Relaxed structures from a DFT study of RuOF adsorbed on Ru(0001) precovered with 13.8 Zn per nm²

They can include metastable forms and reference structures, such as a clean host or a free molecule. Learned potentials proposed many of the starting structures, and made any amorphous part.

A slab (FORu65Zn14), relaxed in rev-vdW-DF2 with the first 32 atoms held:
81
Lattice="10.8425 0 0 -5.4212 9.3898 0 0 0 22.5" pbc="T T F"
Ru 0 1.565 6
Ru 2.711 1.565 6
Ru 5.421 1.565 6
Ru 8.132 1.565 6
Ru -1.355 3.912 6
Ru 1.355 3.912 6
Ru 4.066 3.912 6
Ru 6.777 3.912 6
Ru -2.711 6.26 6
Ru 0 6.26 6
Ru 2.711 6.26 6
Ru 5.421 6.26 6
Ru -4.066 8.607 6
Ru -1.355 8.607 6
Ru 1.355 8.607 6
Ru 4.066 8.607 6
Ru 1.355 0.783 8.138
Ru 4.066 0.783 8.138
Ru 6.777 0.783 8.138
Ru 9.487 0.783 8.138
Ru 0 3.13 8.138
Ru 2.711 3.13 8.138
Ru 5.421 3.13 8.138
Ru 8.132 3.13 8.138
Ru -1.355 5.477 8.138
Ru 1.355 5.477 8.138
Ru 4.066 5.477 8.138
Ru 6.777 5.477 8.138
Ru -2.711 7.825 8.138
Ru 0 7.825 8.138
Ru 2.711 7.825 8.138
Ru 5.421 7.825 8.138
Ru -1.347 3.909 10.246
Ru 4.072 3.906 10.246
Ru 4.074 8.606 10.246
Ru 0.011 1.565 10.266
Ru 2.716 1.558 10.269
Ru 5.422 1.561 10.266
Ru 8.133 1.566 10.251
Ru 1.364 3.909 10.253
Ru 6.781 3.912 10.255
Ru -2.707 6.261 10.264
Ru 0.01 6.26 10.265
Ru 2.72 6.254 10.263
Ru 5.429 6.253 10.255
Ru -4.063 8.599 10.284
Ru -1.35 8.603 10.263
Ru 1.363 8.6 10.265
Ru 9.483 0.776 12.346
Ru 0.007 3.148 12.35
Ru 2.713 3.127 12.338
Ru 5.432 3.134 12.346
Ru 8.147 3.127 12.33
Ru -1.346 5.458 12.325
Ru 2.754 7.848 12.345
Ru 1.351 0.768 12.391
Ru 4.072 0.781 12.351
Ru 6.776 0.774 12.36
Ru 1.368 5.484 12.364
Ru 4.081 5.486 12.357
Ru 6.762 5.492 12.36
Ru -2.708 7.814 12.377
Ru 0.013 7.821 12.367
Ru 5.391 7.812 12.387
Zn 2.778 1.607 14.542
Zn 8.162 1.609 14.523
Zn 4.127 3.924 14.506
Zn 6.774 3.952 14.52
Zn -2.687 6.203 14.507
Zn -0.009 6.223 14.514
Ru 4.227 8.751 14.506
Zn 5.444 1.591 14.55
Zn 0.025 1.651 14.551
Zn -1.353 3.926 14.554
Zn 1.394 3.918 14.553
Zn 2.873 6.178 14.559
Zn -3.942 8.544 14.585
Zn -1.318 8.615 14.555
Zn 1.334 8.651 14.584
O 2.861 7.863 15.576
F 5.622 8.072 16.008

A slab (FORu65Zn14), relaxed in rev-vdW-DF2 with the first 32 atoms held:
81
Lattice="10.8425 0 0 -5.4212 9.3898 0 0 0 22.5" pbc="T T F"
Ru 0 1.565 6
Ru 2.711 1.565 6
Ru 5.421 1.565 6
Ru 8.132 1.565 6
Ru -1.355 3.912 6
Ru 1.355 3.912 6
Ru 4.066 3.912 6
Ru 6.777 3.912 6
Ru -2.711 6.26 6
Ru 0 6.26 6
Ru 2.711 6.26 6
Ru 5.421 6.26 6
Ru -4.066 8.607 6
Ru -1.355 8.607 6
Ru 1.355 8.607 6
Ru 4.066 8.607 6
Ru 1.355 0.783 8.138
Ru 4.066 0.783 8.138
Ru 6.777 0.783 8.138
Ru 9.487 0.783 8.138
Ru 0 3.13 8.138
Ru 2.711 3.13 8.138
Ru 5.421 3.13 8.138
Ru 8.132 3.13 8.138
Ru -1.355 5.477 8.138
Ru 1.355 5.477 8.138
Ru 4.066 5.477 8.138
Ru 6.777 5.477 8.138
Ru -2.711 7.825 8.138
Ru 0 7.825 8.138
Ru 2.711 7.825 8.138
Ru 5.421 7.825 8.138
Ru 0.008 6.255 10.248
Ru 1.356 8.605 10.25
Ru 4.071 8.603 10.246
Ru 0.009 1.559 10.271
Ru 2.718 1.563 10.252
Ru 5.422 1.567 10.267
Ru 8.141 1.56 10.27
Ru -1.351 3.905 10.257
Ru 1.363 3.905 10.255
Ru 4.072 3.91 10.27
Ru 6.781 3.912 10.26
Ru 2.718 6.248 10.264
Ru -2.707 6.258 10.259
Ru 5.43 6.259 10.274
Ru -4.054 8.607 10.261
Ru -1.347 8.608 10.254
Ru 9.483 0.728 12.349
Ru 4.068 0.778 12.345
Ru 2.707 3.121 12.344
Ru -1.334 5.477 12.321
Ru 1.343 5.463 12.342
Ru 0.006 7.814 12.333
Ru 2.723 7.824 12.349
Ru 1.351 0.772 12.378
Ru 6.78 0.79 12.359
Ru -0.002 3.12 12.369
Ru 5.427 3.136 12.357
Ru 8.143 3.119 12.356
Ru 4.088 5.51 12.391
Ru 6.774 5.483 12.363
Ru -2.712 7.812 12.359
Ru 5.392 7.823 12.373
Zn 2.748 1.553 14.545
Zn -1.355 3.949 14.521
Zn 4.081 3.878 14.515
Zn 6.745 3.962 14.527
Zn -2.683 6.205 14.502
Zn 0 6.237 14.544
Ru 4.041 8.356 14.51
Zn -3.935 8.549 14.542
Zn -1.297 8.587 14.545
Zn 1.361 8.554 14.515
Zn 0.108 1.592 14.587
Zn 5.409 1.553 14.552
Zn 8.043 1.591 14.58
Zn 1.375 3.911 14.556
Zn 2.693 6.188 14.556
O 9.487 0.641 15.523
F 5.632 7.86 15.858

A slab (FORu65Zn14), relaxed in rev-vdW-DF2 with the first 32 atoms held:
81
Lattice="10.8425 0 0 -5.4212 9.3898 0 0 0 22.5" pbc="T T F"
Ru 0 1.565 6
Ru 2.711 1.565 6
Ru 5.421 1.565 6
Ru 8.132 1.565 6
Ru -1.355 3.912 6
Ru 1.355 3.912 6
Ru 4.066 3.912 6
Ru 6.777 3.912 6
Ru -2.711 6.26 6
Ru 0 6.26 6
Ru 2.711 6.26 6
Ru 5.421 6.26 6
Ru -4.066 8.607 6
Ru -1.355 8.607 6
Ru 1.355 8.607 6
Ru 4.066 8.607 6
Ru 1.355 0.783 8.138
Ru 4.066 0.783 8.138
Ru 6.777 0.783 8.138
Ru 9.487 0.783 8.138
Ru 0 3.13 8.138
Ru 2.711 3.13 8.138
Ru 5.421 3.13 8.138
Ru 8.132 3.13 8.138
Ru -1.355 5.477 8.138
Ru 1.355 5.477 8.138
Ru 4.066 5.477 8.138
Ru 6.777 5.477 8.138
Ru -2.711 7.825 8.138
Ru 0 7.825 8.138
Ru 2.711 7.825 8.138
Ru 5.421 7.825 8.138
Ru 2.718 1.558 10.248
Ru 4.074 3.91 10.246
Ru 0.011 1.562 10.254
Ru 5.428 1.56 10.269
Ru 8.136 1.564 10.254
Ru -1.345 3.907 10.257
Ru 1.354 3.909 10.262
Ru 6.784 3.915 10.259
Ru -2.707 6.257 10.266
Ru 0.008 6.254 10.262
Ru 2.721 6.251 10.253
Ru 5.427 6.257 10.261
Ru -4.065 8.604 10.279
Ru -1.351 8.6 10.262
Ru 1.363 8.603 10.257
Ru 4.066 8.61 10.261
Ru 4.067 0.781 12.342
Ru 6.768 0.787 12.345
Ru 2.713 3.126 12.329
Ru 5.424 3.132 12.344
Ru 8.141 3.129 12.337
Ru -1.343 5.468 12.338
Ru 4.088 5.481 12.347
Ru 1.365 0.786 12.357
Ru 9.5 0.761 12.389
Ru -0.005 3.11 12.37
Ru 1.37 5.486 12.367
Ru 6.764 5.484 12.364
Ru -2.712 7.815 12.374
Ru -0.004 7.82 12.35
Ru 2.723 7.82 12.366
Ru 5.374 7.826 12.37
Zn 2.758 1.597 14.511
Zn 5.4 1.592 14.55
Zn 8.085 1.641 14.536
Zn 1.381 3.912 14.546
Zn 4.095 3.913 14.486
Zn 6.749 3.953 14.523
Zn -2.697 6.203 14.52
Zn -0.012 6.247 14.541
Zn 2.795 6.239 14.531
Zn -3.995 8.468 14.545
Zn 1.324 8.612 14.529
Zn 0.043 1.609 14.605
Zn -1.36 3.938 14.552
Zn -1.32 8.618 14.555
Ru 3.91 8.804 14.586
O 5.475 9.272 15.646
F 3.853 7.055 15.934
